Computed properties of Co2Al2SnSi (Imma)

Co2Al2SnSi was built from CoAlGe (P4/nmm; itself a constructed crystal) by replacing 50% of the Ge by Si in an ordered pattern, then replacing Ge by Sn.

Method
The geometry is from r2SCAN (500 eV cutoff) under symmetry constraints. Values from the hybrid HSE06 and PBEsol follow a separate relaxation.

Computing times, on virtual CPUs of a shared AMD EPYC server
Method | k-points | One run
r2SCAN | 6×6×6 | 3.7 min on 1 CPU
PBEsol | 6×6×6 | 92 s on 1 CPU
HSE06 | 6×6×6 | 84 s on 12 CPUs
HISS | 6×6×6 | 92 s on 12 CPUs
PBEsol+DMFT (w2dynamics) | 6×6×6 | not given
One run is the wall time to compute the 12-atom cell from scratch, at fixed geometry with those k-points, plus any analysis of its bands, orbitals and charges, which differs between methods. DMFT's k-points and times are for primitive cells, which can have fewer atoms, and one run covers its bands and all the iterations of its loop.

r2SCAN tends to overstate a metal's moments. HSE06 tends to make a metal's bands too wide and its moments too large, so a GGA is often nearer to measurement. Bulk Co2Al2SnSi was computed with parallel spins. At its relaxed geometry under PBEsol, the lower of two antiparallel starts ends within 15 meV per magnetic atom, so the true order is left open. That test may not hold for r2SCAN, which finds much larger moments.

Structure
The crystal is orthorhombic (Imma). Its primitive cell in POSCAR format:
Co2Al2SnSi
1.0
0 5.6519 0
0 0 -5.66
-5.6087 -2.826 -2.83
Al Co Si Sn
4 4 2 2
Direct
0.8916 0.6084 0.2832
0.3709 0.1291 0.2418
0.6084 0.3916 0.7168
0.1291 0.8709 0.7582
0.005 0 0
0.495 0.5 0
0.005 0.5 0
0.495 0 0
0.1288 0.3712 0.7576
0.3712 0.6288 0.2424
0.6053 0.8947 0.7106
0.8947 0.1053 0.2894

Stability
At 0 K, r2SCAN finds no imaginary vibration at the zone centre.

Properties
Formation energy (eV/atom): r2SCAN gives −0.231, HSE06 gives −0.226, PBEsol gives −0.333
Spin moment per atom (μB): r2SCAN gives 0.19, HSE06 gives 0.21, PBEsol gives 0.15
Volume per atom (Å³): r2SCAN gives 14.95, HSE06 gives 14.98, PBEsol gives 14.73
Bulk modulus (GPa): PBEsol gives 126

It has no band gap in r2SCAN. It has none in HSE06 or HISS either. Dynamical mean-field theory (PBEsol+DMFT in w2dynamics; U = 7.3 eV and J = 0.88 eV on Co d) describes the paramagnet at 600 K. Such results depend on U and J. The paramagnet is a Fermi liquid. It has a mass enhancement of 1.5 and no large unscreened d moment.